Relaxed structures: Pt3Sn on amorphous HfO2

The learned potential PET-MAD made the oxide and the electrode by melting and quenching. DFT then relaxed the atoms toward forces of 0.1 eV/Å.

A periodic stack of oxide and electrode (Hf42O84Pt50Sn17), relaxed in r2SCAN:
193
Lattice="10.5 0 0 0 10.5 0 0 0 26.6779" pbc="T T T"
Hf 6.104 3.74 0.016
Hf 0.992 1.375 0.1
Hf 2.341 4.348 0.458
Hf 10.419 8.501 0.491
O 7.745 5.153 0.564
Hf 7.915 0.98 0.675
O 1.555 10.047 0.804
O 9.743 1.955 1.041
O 6.087 1.97 1.113
O 0.121 4.732 1.07
O 9.227 9.861 1.262
O 1.512 7.698 1.557
O 1.815 2.57 1.687
O 4.034 9.537 1.675
O 6.773 7.272 1.82
O 5.58 4.581 1.854
O 6.882 10.066 1.861
O 2.49 5.396 2.091
O 9.643 7.389 2.105
O 7.877 3.322 2.412
Hf 9.872 3.289 2.6
Hf 7.359 5.414 2.651
Hf 0.808 6.17 2.833
Hf 8.125 8.612 2.758
Hf 2.316 9.142 2.763
O 4.131 1.374 2.976
Hf 5.665 2.862 2.968
Hf 5.368 10.272 3.15
O 9.383 5.162 3.409
O 1.444 0.314 3.521
Hf 2.414 2.309 3.629
O 1.06 3.907 3.872
O 6.507 1.402 4.118
O 9.456 1.987 4.09
O 7.757 6.858 4.126
O 1.431 7.797 4.131
O 3.927 9.134 4.14
O 4.048 3.508 4.172
O 9.201 9.494 4.254
O 6.632 4.23 4.377
O 6.58 9.094 4.351
Hf 10.458 0.471 4.939
Hf 8.931 5.831 5.363
O 0.462 5.864 5.436
O 1.382 1.993 5.477
Hf 7.707 2.444 5.467
O 5.2 6.257 5.69
Hf 4.766 8.144 5.732
Hf 4.926 4.327 5.8
O 9.106 3.922 6.006
Hf 7.894 9.251 5.998
Hf 1.001 3.909 6.113
O 8.505 0.687 6.175
O 9.133 7.622 6.325
Hf 1.126 7.726 6.25
O 0.501 9.684 6.44
O 2.976 4.18 6.484
O 6.195 3.018 6.62
O 2.999 8.034 6.584
O 6.107 9.036 6.851
Pt 1.194 5.891 8.585
Pt 9.729 7.555 8.64
Sn 0.154 10.156 8.568
Pt 2.181 1.417 8.808
Pt 0.385 3.335 8.753
Sn 3.121 3.9 8.77
Pt 7.942 9.478 9.128
Sn 4.473 0.295 9.284
Pt 8.874 1.514 9.35
Sn 8.817 4.863 9.305
Pt 7.159 6.8 9.284
Pt 5.566 4.44 9.536
Pt 1.685 8.353 9.814
Pt 3.488 6.275 9.86
Pt 5.68 8.762 10.416
Pt 6.658 0.783 10.632
Pt 7.573 3.27 11.085
Pt 10.461 6.819 11.124
Pt 2.418 0.156 11.188
Sn 10.421 1.479 11.442
Pt 2.227 3.013 11.375
Pt 5.591 6.232 11.443
Pt 4.925 2.661 11.47
Sn 8.276 8.326 11.474
Pt 10.194 4.134 11.597
Pt 3.537 8.141 11.833
Sn 2.211 5.609 12.206
Pt 0.048 9.475 12.285
Pt 4.926 10.398 12.718
Pt 8.199 5.893 12.762
Pt 7.609 10.375 13.146
Sn 6.014 4.347 13.262
Pt 6.224 8.017 13.313
Pt 8.806 2.249 13.408
Sn 3.316 1.908 13.541
Pt 2.378 9.758 13.684
Pt 0.153 7.186 13.834
Pt 4.182 6.284 13.91
Pt 6.095 1.881 14.249
Sn 10.108 4.432 14.231
Sn 10.021 0.061 14.603
Pt 1.907 5.31 15.03
Sn 8.115 7.311 14.988
Sn 4.572 9.041 15.129
Pt 4.226 3.806 15.261
Pt 1.524 2.599 15.354
Pt 7.729 4.133 15.372
Pt 2.222 7.844 15.625
Pt 7.791 9.827 15.966
Pt 1.674 0.043 16.164
Pt 8.967 1.881 16.319
Pt 10.186 8.36 16.309
Pt 3.642 1.76 16.895
Pt 6.219 2.417 16.895
Pt 10.284 4.078 16.907
Pt 3.886 6.031 16.961
Pt 6.206 7.661 16.99
Pt 8.539 6.112 17.254
Pt 5.422 10.303 17.279
Sn 6.165 4.928 17.643
Pt 1.103 6.326 17.603
Sn 2.428 3.919 17.801
Sn 10.174 0.214 18.055
Pt 1.574 8.857 18.305
Pt 8.29 8.713 18.351
Pt 7.696 0.962 18.473
Sn 4.086 8.277 18.485
O 0.157 5.872 19.525
O 6.772 4.974 19.759
O 2.479 4.08 20.03
O 4.87 7.12 20.207
O 8.735 7.922 20.39
Hf 7.306 3.122 20.493
O 9.239 3.337 20.459
Hf 6.941 6.993 20.51
O 7.329 0.944 20.599
O 2.091 1.583 20.619
Hf 0.497 4.205 20.624
O 5.121 2.409 20.679
Hf 1.852 10.179 20.721
Hf 0.215 7.447 20.771
O 10.362 9.747 20.837
O 3.904 9.713 20.899
O 6.503 8.973 21.233
Hf 5.4 0.473 21.411
Hf 3.307 2.872 21.513
O 2.014 8.207 21.51
Hf 8.418 9.871 21.579
Hf 3.993 7.768 21.873
O 0.728 5.651 21.954
O 7.591 6.241 22.201
O 1.148 3.227 22.48
O 7.144 3.437 22.474
O 9.084 1.045 22.685
O 4.013 1.337 22.745
O 10.284 7.799 22.736
O 1.441 10.462 22.899
O 4.904 6.173 22.981
O 6.541 0.534 23.061
O 2.576 6.836 23.384
O 8.212 9.086 23.416
Hf 0.266 1.603 23.48
O 3.36 3.757 23.451
Hf 6.537 5.14 23.536
O 4.617 8.756 23.466
Hf 1.408 8.613 23.698
Hf 1.606 4.988 23.771
Hf 7.716 2.005 24.107
O 9.445 3.078 24.18
Hf 8.962 7.305 24.222
Hf 6.355 9.462 24.413
O 6.814 7.437 24.481
O 5.947 3.087 24.623
Hf 4.089 2.156 24.652
O 8.081 5.36 24.777
O 10.499 5.702 24.753
Hf 4.107 6.94 24.853
O 0.081 8.446 25.131
O 10.454 0.786 25.239
O 5.005 0.37 25.304
O 2.717 8.511 25.321
O 7.595 0.323 25.507
O 5.511 5.541 25.626
O 2.707 5.627 25.582
O 2.676 1.08 25.654
O 1.065 3.374 25.687
Hf 9.517 4.288 25.894
O 7.917 2.807 26.116
O 5.199 8.316 26.117
O 8.656 7.656 26.275
Hf 3.651 9.857 26.405
O 4.024 3.332 26.458
Hf 6.849 6.894 26.525

A periodic stack of oxide and electrode (Hf42O84Pt50Sn17), relaxed in r2SCAN:
193
Lattice="10.5 0 0 0 10.5 0 0 0 26.7861" pbc="T T T"
O 6.61 4.803 0.032
O 10.078 0.055 0.194
O 7.303 0.867 0.186
O 4.343 3.493 0.184
Hf 3.181 1.762 0.293
O 1.976 5.674 0.465
Hf 6.191 6.873 0.642
O 8.72 3.357 0.745
Hf 5.792 10.211 0.739
Hf 6.713 2.751 0.762
O 1.736 8.293 0.966
O 4.607 8.495 0.986
O 4.373 6.085 1.1
O 7.262 8.671 1.146
O 10.098 5.362 1.259
O 9.83 8.11 1.423
O 2.478 0.348 1.602
O 5.046 1.53 1.58
Hf 0.284 3.464 1.656
Hf 0.504 9.874 1.796
O 2.393 2.939 1.921
O 7.665 6.141 1.915
Hf 3.954 4.39 2.129
Hf 0.83 6.724 2.097
O 5.922 4.003 2.3
O 0.208 1.54 2.437
O 7.455 2.09 2.748
O 5.878 10.102 2.824
Hf 8.247 8.043 2.9
O 9.135 9.989 2.894
O 1.213 4.843 3.164
O 2.665 7.385 3.22
Hf 4.358 8.736 3.177
Hf 2.389 1.367 3.439
Hf 7.554 4.433 3.472
O 5.972 7.604 3.477
O 9.423 3.501 3.744
O 9.947 7.063 3.711
Hf 9.072 1.272 3.792
Hf 5.746 1.488 3.777
O 3.99 2.7 3.833
O 1.31 9.986 3.784
O 4.08 5.268 3.89
O 3.92 0.098 4.23
O 7.706 5.998 4.691
O 6.36 3.539 4.8
O 1.281 2.183 4.859
O 8.053 8.507 4.924
O 7.343 0.817 4.978
Hf 0.724 4.04 4.957
Hf 2.993 6.58 5.069
O 4.181 8.266 5.251
O 9.771 0.417 5.537
Hf 4.512 3.902 5.534
Hf 6.211 7.314 5.579
O 1.212 7.472 5.629
O 2.455 4.68 5.746
Hf 0.852 9.515 5.668
Hf 9.409 6.878 5.751
O 4.864 1.655 6.014
O 4.883 5.897 6.131
O 10.049 5.038 6.228
Hf 4.362 10.252 6.322
Hf 8.085 9.976 6.356
O 6.128 9.274 6.469
O 9.771 8.707 6.731
O 2.404 10.086 6.681
O 7.663 6.992 7.039
Pt 5.036 2.722 7.936
Pt 10.315 5.537 8.363
Pt 0.673 3.062 8.678
Pt 3.042 9.293 8.711
Pt 3.023 4.159 8.774
Pt 0.041 8.299 8.775
Sn 2.283 6.709 8.868
Pt 2.877 1.447 9.133
Sn 7.971 7.275 9.075
Pt 8.372 9.913 9.18
Pt 0.304 0.522 9.311
Pt 6.53 1.203 9.456
Sn 8.812 2.41 9.464
Pt 5.763 9.178 9.709
Sn 5.536 4.287 9.912
Pt 8.2 4.929 10.344
Pt 0.063 6.516 10.733
Pt 5.932 6.752 10.898
Sn 1.325 3.95 11.1
Pt 3.42 5.647 11.109
Sn 1.122 9.169 11.077
Sn 4.447 0.618 11.154
Pt 3.693 8.514 11.252
Pt 6.821 2.805 11.661
Pt 7.595 8.845 11.72
Pt 1.753 1.353 11.785
Pt 9.612 2.713 12.002
Pt 3.941 3.12 12.147
Pt 9.743 0.095 12.243
Sn 7.816 6.273 12.716
Pt 10.169 5.157 12.946
Pt 1.868 7.178 12.863
Pt 9.862 7.971 12.958
Pt 5.903 4.614 13.377
Sn 4.418 6.768 13.429
Pt 5.44 9.257 13.5
Pt 5.481 1.486 13.612
Pt 2.164 4.588 13.806
Pt 8.077 1.664 13.919
Sn 2.072 1.927 14.326
Sn 7.921 9.61 14.32
Sn 1.841 9.015 14.756
Pt 10.356 0.501 14.916
Pt 10.204 3.281 14.912
Pt 4.241 3.515 15.152
Pt 3.903 0.113 15.293
Pt 8.513 6.059 15.307
Pt 7.425 3.646 15.499
Pt 0.642 5.881 15.546
Pt 9.848 8.354 15.633
Pt 4.261 7.994 15.767
Pt 5.833 5.806 15.882
Pt 3.174 5.681 16.331
Pt 6.306 9.692 16.441
Pt 5.808 1.809 16.469
Pt 2.895 1.923 16.958
Pt 1.747 7.825 17.159
Sn 7.342 7.483 17.308
Pt 0.034 1.667 17.376
Sn 9.24 4.124 17.37
Pt 1.38 4.021 17.462
Sn 8.031 0.734 17.866
Sn 4.394 3.97 17.946
Pt 9.831 6.709 17.927
Pt 10.133 9.552 17.939
Sn 2.205 10.216 18.084
Pt 7.003 3.139 18.425
Hf 1.318 2.378 19.84
O 7.387 4.602 19.926
O 2.632 0.869 20.031
O 10.461 6.238 19.956
O 7.63 7.941 20.401
Hf 8.47 6.216 20.559
O 5.646 10.161 20.754
O 10.302 1.951 20.938
O 1.99 3.938 20.86
O 4.753 2.747 21.29
Hf 4.164 0.724 21.439
Hf 6.492 3.88 21.615
Hf 1.174 5.809 21.587
Hf 7.055 9.222 21.804
O 9.246 9.756 21.75
O 7.114 5.76 22.146
O 3.191 5.915 22.115
O 8.141 3.099 22.335
O 9.689 5.875 22.25
Hf 9.337 1.16 22.482
O 3.24 9.56 22.462
Hf 3.27 3.696 22.614
O 1.293 7.642 22.56
O 7.385 0.597 22.741
O 2.815 1.749 22.83
O 5.505 7.943 22.869
O 5.217 4.332 23.226
Hf 3.415 7.658 23.205
O 1.156 4.531 23.268
Hf 10.214 8.713 23.261
O 5.05 0.661 23.446
O 8.158 8.139 23.359
Hf 9.318 4.366 23.53
O 0.454 0.098 23.604
O 9.934 2.512 24.047
Hf 6.84 6.817 23.97
Hf 3.295 0.145 24.244
O 7.706 4.971 24.561
Hf 6.662 0.737 24.701
O 3.257 3.719 24.718
O 8.728 0.264 24.849
O 2.588 6.433 24.851
O 3.324 8.751 25.003
O 10.112 8.37 25.181
Hf 5.239 4.306 25.261
O 10.118 5.095 25.299
Hf 0.078 1.177 25.374
O 6.403 2.653 25.386
Hf 1.615 4.766 25.367
O 5.29 6.466 25.394
O 2.045 0.891 25.629
O 6.58 9.39 25.561
O 4.546 0.604 26.007
O 7.822 7.09 26.02
Hf 8.622 9.129 26.242
O 0.948 2.964 26.546
Hf 3.119 7.37 26.634
Hf 8.624 5.269 26.652

A periodic stack of oxide and electrode (Hf42O84Pt50Sn17), relaxed in r2SCAN:
193
Lattice="10.5 0 0 0 10.5 0 0 0 26.4402" pbc="T T T"
Hf 0.721 0.393 0.392
Hf 4.55 5.388 0.509
O 8.914 0.272 0.629
Hf 7.578 3.466 0.632
O 8.902 7.04 0.594
O 2.581 7.235 0.583
O 6.959 8.839 0.626
O 0.191 8.893 0.596
Hf 3.505 2.589 1.039
O 6.724 5.256 0.954
O 5.017 1.014 1.068
Hf 0.551 6.989 1.192
O 1.528 3.093 1.626
O 5.078 7.066 1.659
Hf 7.128 7.136 1.672
Hf 3.72 8.632 1.705
O 2.173 9.948 1.706
O 9.339 3.14 1.781
O 7.013 2.243 2.154
O 4.105 4.35 2.169
O 0.278 0.901 2.354
Hf 8.738 1.075 2.477
O 0.063 5.504 2.574
O 7.246 10.347 3.045
Hf 5.585 1.091 3.104
O 3.741 2.034 3.057
O 0.271 7.926 3.084
O 4.552 9.795 3.111
O 8.12 7.789 3.23
Hf 0.276 3.533 3.333
Hf 0.964 9.756 3.38
O 2.907 7.919 3.606
O 7.1 5.456 4.123
O 8.907 2.243 4.167
Hf 3.948 3.787 4.156
O 2.089 4.54 4.191
Hf 9.594 6.584 4.25
O 9.574 10.174 4.243
O 5.894 2.717 4.645
O 9.575 4.603 4.735
Hf 7.519 9.209 4.742
Hf 2.48 6.5 4.92
O 5.768 8.154 4.928
O 2.139 10.252 4.889
O 0.815 2.168 5.018
Hf 7.735 3.728 5.023
O 5.781 0.184 5.091
O 4.422 5.549 5.088
Hf 4.055 9.312 5.076
O 0.633 6.768 5.486
Hf 6.247 6.358 5.707
O 8.223 7.414 5.703
Hf 9.522 1.095 5.808
O 3.639 2.66 5.91
Hf 2.108 1.325 6.324
O 3.323 7.769 6.263
O 8.119 10.249 6.365
Hf 5.268 1.562 6.477
O 3.839 0.176 6.627
O 6.883 4.655 6.584
O 8.271 2.462 6.661
O 0.394 0.584 7.157
Pt 8.685 7.745 7.985
Sn 10.342 5.678 8.125
Pt 7.065 10.104 8.188
Sn 3.445 7.426 8.398
Pt 6.403 4.868 8.568
Pt 6.059 7.523 8.649
Pt 0.808 8.346 8.625
Sn 7.862 2.421 8.777
Pt 2.674 2.113 9.032
Pt 2.235 5.07 9.012
Pt 5.364 1.609 9.148
Pt 0.237 3.167 9.248
Sn 0.657 0.38 9.354
Pt 3.086 9.811 9.628
Sn 4.442 4.001 10.017
Pt 8.684 4.704 10.109
Pt 5.656 9.671 10.336
Sn 8.427 7.443 10.51
Pt 0.591 6.806 10.707
Pt 9.205 1.395 10.802
Pt 6.315 5.829 11.044
Pt 3.87 1.295 11.52
Pt 6.618 1.447 11.548
Sn 0.382 4.354 11.699
Pt 2.807 5.441 11.691
Sn 2.613 8.343 11.794
Pt 8.086 9.632 11.85
Pt 0.33 9.729 11.904
Pt 1.155 1.794 12.068
Sn 7.402 3.798 12.391
Pt 4.741 3.698 12.625
Pt 4.729 7.042 12.885
Sn 5.692 9.44 13.107
Pt 7.551 7.237 13.17
Pt 10.419 7.379 13.255
Pt 8.627 1.237 13.513
Pt 3.206 10.395 13.709
Pt 9.275 4.992 13.832
Pt 5.506 1.482 14.054
Pt 2.799 2.486 14.173
Pt 3.022 5.134 14.331
Sn 0.174 2.815 14.448
Pt 2.537 7.781 14.389
Pt 0.67 0.183 14.498
Pt 6.027 5.328 14.492
Sn 9.017 9.167 14.559
Pt 7.467 3.121 15.056
Sn 0.698 6.007 15.467
Pt 5.228 9.852 15.751
Pt 6.717 7.614 15.934
Pt 4.648 3.422 16.017
Pt 9.245 1.571 16.336
Pt 8.083 5.378 16.284
Pt 2.587 9.856 16.281
Pt 4.128 7.626 16.644
Pt 9.455 7.551 16.724
Sn 6.262 1.509 16.821
Pt 7.819 9.809 16.806
Sn 2.69 1.875 16.957
Pt 0.671 3.699 17.027
Pt 2.814 5.264 17.047
Pt 0.047 9.898 17.136
Sn 5.635 5.549 17.39
Pt 1.585 7.681 17.39
Sn 8.781 3.688 18.141
Pt 0.504 1.534 18.567
Pt 8.033 1.278 18.734
O 3.292 4.978 19.607
O 3.869 1.425 19.787
Hf 1.392 4.691 19.789
Hf 0.593 8.524 19.814
O 0.222 6.315 19.901
O 9.011 8.428 20.046
O 0.436 0.028 20.145
O 1.208 2.734 20.434
Hf 5.016 5.266 20.509
O 5.944 3.397 20.593
O 5.021 7.259 20.589
O 2.508 9.17 20.699
Hf 2.237 0.85 20.775
O 7.719 1.285 20.782
Hf 5.539 1.375 20.929
O 9.45 4.176 20.987
O 6.025 9.856 20.953
O 7.144 5.558 21.344
Hf 9.135 6.461 21.305
Hf 8.096 9.639 21.308
Hf 4.369 8.844 21.462
O 0.193 7.918 21.823
Hf 7.625 3.523 21.854
O 1.727 4.775 21.903
O 3.898 0.491 22.151
O 7.656 7.856 22.247
Hf 0.371 3.277 22.367
O 4.463 5.377 22.421
O 1.467 1.475 22.663
O 6.364 1.972 22.73
O 9.367 10.235 22.757
O 9.085 2.575 23.095
O 9.447 5.591 23.066
Hf 6.267 6.519 23.165
O 4.788 8.117 23.302
Hf 0.424 8.943 23.482
O 6.753 4.399 23.592
Hf 2.791 4.997 23.696
O 3.738 3.044 23.797
Hf 2.992 1.095 24.027
O 2.033 6.874 23.955
O 2.349 9.56 24.113
O 1.119 3.834 24.199
Hf 5.667 2.865 24.379
Hf 8.923 1.128 24.494
O 9.807 7.839 24.619
O 4.895 0.87 24.686
O 7.262 6.791 24.827
O 7.592 10.059 24.827
Hf 3.437 7.909 24.873
Hf 9.07 5.941 24.963
O 4.429 6.091 24.978
O 10.359 10.245 25.014
O 7.245 2.005 25.568
O 10.332 2 25.771
O 8.965 4.148 25.804
O 2.427 1.389 26.032
O 0.4 5.738 26.084
Hf 8.818 8.935 26.088
Hf 5.98 10.457 26.082
O 2.828 4.282 26.211
O 4.41 9.123 26.242
Hf 0.688 3.754 26.254
O 5.27 3.481 26.364

A periodic stack of oxide and electrode (Hf42O84Pt50Sn17), relaxed in r2SCAN:
193
Lattice="10.5 0 0 0 10.5 0 0 0 26.467" pbc="T T T"
Hf 8.29 4.503 0.148
Hf 3.136 9.117 0.069
Hf 8.222 9.421 0.197
Hf 5.614 6.722 0.539
O 1.798 0.194 0.581
O 9.675 8.005 0.592
O 4.346 0.26 0.949
O 7.068 0.617 1.034
O 1.868 5.453 1.143
O 9.989 5.103 1.195
O 6.693 8.497 1.219
O 1.652 7.987 1.286
O 5.167 2.849 1.458
O 7.236 5.805 1.457
O 0.032 2.224 1.576
O 4.185 8.175 1.643
O 2.595 3.019 1.677
O 8.016 3.362 1.803
O 4.362 5.616 1.786
O 9.259 10.138 1.942
Hf 2.619 0.908 2.352
Hf 8.569 1.513 2.438
Hf 0.705 3.992 2.396
Hf 5.785 9.916 2.405
Hf 2.885 6.845 2.53
Hf 10.419 8.514 2.556
Hf 4.38 3.874 2.902
O 1.319 10.045 3.048
Hf 7.904 5.37 3.322
O 6.883 0.907 3.435
O 8.977 7.113 3.362
O 4.023 10.386 3.452
O 2.367 4.718 3.612
O 1.123 7.021 3.59
O 5.875 4.949 3.769
O 9.489 4.084 3.895
O 1.782 1.884 3.983
O 6.202 9.081 4.202
O 9.309 1.304 4.399
O 3.762 7.272 4.359
O 9.965 9.189 4.505
O 4.311 2.848 4.639
Hf 0.825 0.151 4.938
O 7.409 6.272 5.188
Hf 4.314 9.252 5.239
Hf 7.371 0.248 5.285
Hf 1.592 6.119 5.344
Hf 8.915 7.656 5.418
Hf 5.232 5.99 5.503
Hf 2.425 3.156 5.562
O 0.735 4.353 5.745
O 2.42 9.736 5.657
Hf 9.519 2.996 5.799
O 5.456 0.342 6.013
O 3.294 5.203 6.015
O 7.515 2.133 6.062
O 0.646 1.834 6.202
O 0.063 7 6.217
O 8.171 9.255 6.399
Hf 5.281 2.334 6.538
O 5.777 4.377 6.533
O 5.089 7.762 6.539
O 3.373 2.356 7.024
Pt 0.03 1.773 8.319
Sn 6.78 4.415 8.349
Pt 9.335 4.255 8.361
Sn 5.686 8.07 8.591
Sn 9.024 9.035 8.666
Pt 1.1 9.922 8.807
Pt 7.932 6.624 9.144
Pt 5.644 2.222 9.181
Pt 4.132 10.172 9.427
Sn 8.284 1.995 9.639
Pt 6.825 10.282 9.611
Sn 2.631 5.819 9.762
Pt 5.268 5.761 9.948
Pt 0.013 6.521 9.889
Pt 0.933 3.753 9.988
Sn 2.374 1.317 10.372
Pt 2.314 8.317 10.632
Pt 3.767 3.508 10.687
Pt 10.295 9.04 11.034
Pt 10.395 1.373 11.107
Pt 4.868 8.103 11.253
Pt 7.586 8.26 11.265
Pt 5.348 1.234 11.663
Pt 7.44 5.674 11.8
Sn 9.913 4.857 11.921
Pt 8.005 0.264 12.018
Pt 8.059 2.947 12.226
Pt 3.378 10.14 12.335
Sn 5.589 3.878 12.459
Pt 2.087 4.584 12.529
Pt 0.805 7.086 12.546
Sn 3.472 6.751 13.019
Pt 6.02 9.434 13.293
Pt 3.109 2.188 13.368
Pt 0.299 2.65 13.433
Sn 10.41 10.267 13.377
Sn 7.7 7.513 13.845
Pt 6.208 1.633 14.125
Pt 2.167 8.875 14.266
Pt 7.694 4.897 14.427
Pt 0.009 5.23 14.563
Pt 4.978 5.105 14.674
Pt 10.058 7.959 14.828
Sn 8.64 2.398 14.928
Pt 8.208 10.182 14.904
Pt 4.18 0.1 14.962
Pt 4.685 7.875 15.043
Pt 1.528 0.915 15.139
Pt 2.446 4.27 15.206
Pt 1.934 6.825 16.005
Sn 4.413 2.693 16.07
Pt 0.256 3.022 16.389
Pt 6.753 6.778 16.363
Pt 6.314 9.392 16.682
Pt 6.914 1.459 16.837
Pt 0.956 9.272 16.846
Pt 6.488 4.205 16.863
Pt 9.046 5.297 16.865
Pt 4.248 5.859 17.159
Sn 8.746 8.447 17.153
Pt 9.644 0.711 17.333
Sn 3.553 8.495 17.435
Pt 4.438 0.571 17.66
Pt 1.824 1.112 17.82
Pt 2.528 3.731 17.883
Sn 0.786 5.758 18.049
Sn 8.571 3.044 18.168
Hf 0.584 9.479 19.525
O 0.306 7.388 19.681
O 2.518 9.307 20.016
O 4.449 0.778 20.092
O 2.451 3.484 20.056
O 9.053 3.095 20.195
Hf 2.536 1.538 20.403
O 9.218 9.67 20.434
O 7.357 0.838 20.618
O 6.23 3.543 20.609
O 7.413 5.91 20.611
O 3.972 6.013 20.608
O 5.855 8.354 20.575
O 0.664 0.825 20.67
Hf 4.184 9.41 21.078
Hf 9.283 1.261 21.175
Hf 5.73 1.84 21.383
Hf 7.884 4.206 21.495
Hf 5.7 6.42 21.482
Hf 7.525 9.346 21.533
Hf 10.459 6.97 21.576
Hf 2.996 4.636 21.658
O 3.882 2.572 22.07
O 2.808 0.322 22.235
O 1.356 5.66 22.236
O 0.861 8.558 22.194
O 8.793 7.895 22.378
O 5.695 10.345 22.352
O 9.395 5.397 22.585
O 9.3 2.736 22.739
O 8.468 0.257 22.846
O 3.812 8.477 22.837
O 1.632 3.175 22.934
O 4.46 5.106 22.968
O 6.914 5.301 23.025
O 6.348 7.791 22.979
O 6.667 2.693 23.068
Hf 2.043 9.289 23.53
Hf 0.171 4.281 23.746
Hf 2.845 1.775 23.782
Hf 8.021 6.8 23.916
Hf 8.154 1.732 24.238
Hf 5.505 9.247 24.169
O 1.164 0.53 24.292
Hf 5.673 4.332 24.36
O 3.666 10.293 24.788
O 6.455 0.447 24.924
O 4.356 2.715 25.012
O 7.553 8.45 25.036
O 1.511 5.158 25.129
O 9.525 5.952 25.134
O 1.755 8.141 25.226
O 9.641 3.13 25.267
O 1.895 2.633 25.509
O 6.889 5.721 25.476
O 9.154 0.52 25.674
O 7.014 3.047 25.652
O 4.754 8.076 25.654
O 4.478 5.257 25.772
Hf 0.453 1.369 26.081
Hf 2.896 4.182 26.318
Hf 0.61 6.635 26.337
Hf 5.588 1.619 26.401
